Ti3TaSn2 (P-3m1)

The starting structure is a guess, made by putting other elements into another crystal's structure, and relaxing or resizing it with learned potentials.

Method
We optimised the atoms and lattice with plane-wave r2SCAN, keeping the symmetry. For comparison we relaxed it with the hybrid HSE06.

Computing times, on virtual CPUs of a shared AMD EPYC server
Method | k-points | One run
r2SCAN | 9×9×6 | 41 s on 1 CPU
r2SCAN+SOC | 9×9×6 | 55 s on 1 CPU
HSE06 | 7×7×5 | 29 s on 4 CPUs
One run is the wall time to compute the 6-atom cell from scratch, at fixed geometry with those k-points, plus any analysis of its bands, orbitals and charges, which differs between methods.

The plasma energy is the unscreened one, from the bands' slopes on the Fermi surface, which was sampled on a fine grid of its own, and not on the k-mesh. It is not the plasmon's energy, which is shifted by transitions between bands. Among metals that have been measured, Drude fits to optical data mostly come within 10% of such values for simple and noble metals. They are up to about 40% lower for transition metals and their compounds, and lower still for strongly correlated ones. The mean over directions is a root mean square. Spin-orbit coupling can matter with Ta: in tests on metals with 5d elements, it lowered the plasma energy by 5% typically and 17% at most. The resistivity is only the part that phonons cause in a perfect, ordered crystal, by the Boltzmann equation with harmonic phonons and no thermal expansion. In tests, half of 74 compounds measured 1.1 to 2 times r2SCAN's value, or 1.2 to 2.1 times PBEsol's, in part from their defects. A quarter measured more, carbides often several times as much, and a few about a third less than was computed. Spin-orbit coupling is left out, and can matter with Ta: in tests with Ta, W, Re, Ir and Pt, leaving it out put the resistivity 4 to 36% low. The mean over directions is the inverse of the mean conductivity, and is near a polycrystal's value. HSE06 tends to make a metal's bands too wide and its moments too large, so a GGA is often nearer to measurement.

Properties
Formation energy (eV/atom): r2SCAN gives −0.329, HSE06 gives −0.334
Volume per atom (Å³): r2SCAN gives 18.12, HSE06 gives 17.95
Resistivity from phonons at 300 K (mean over directions), in μΩ cm: r2SCAN gives 74.9
Drude plasma energy (mean over directions), in eV: r2SCAN gives 2.60

It has no band gap in r2SCAN, and the states at the Fermi level are mainly Ti d. It has none in HSE06 either.

Stability
At 0 K, r2SCAN finds no imaginary vibration in a supercell of 108 atoms.

Structure
{"space_group": "P-3m1 (No. 164)", "abc_angstrom": [4.689, 4.689, 5.71], "angles": [90, 90, 120], "sites": [["Ti", "1a", 0, 0, 0], ["Ti", "2d", 0.3333, 0.6667, 0.2989], ["Sn", "2d", 0.6667, 0.3333, 0.2179], ["Ta", "1b", 0, 0, 0.5]]}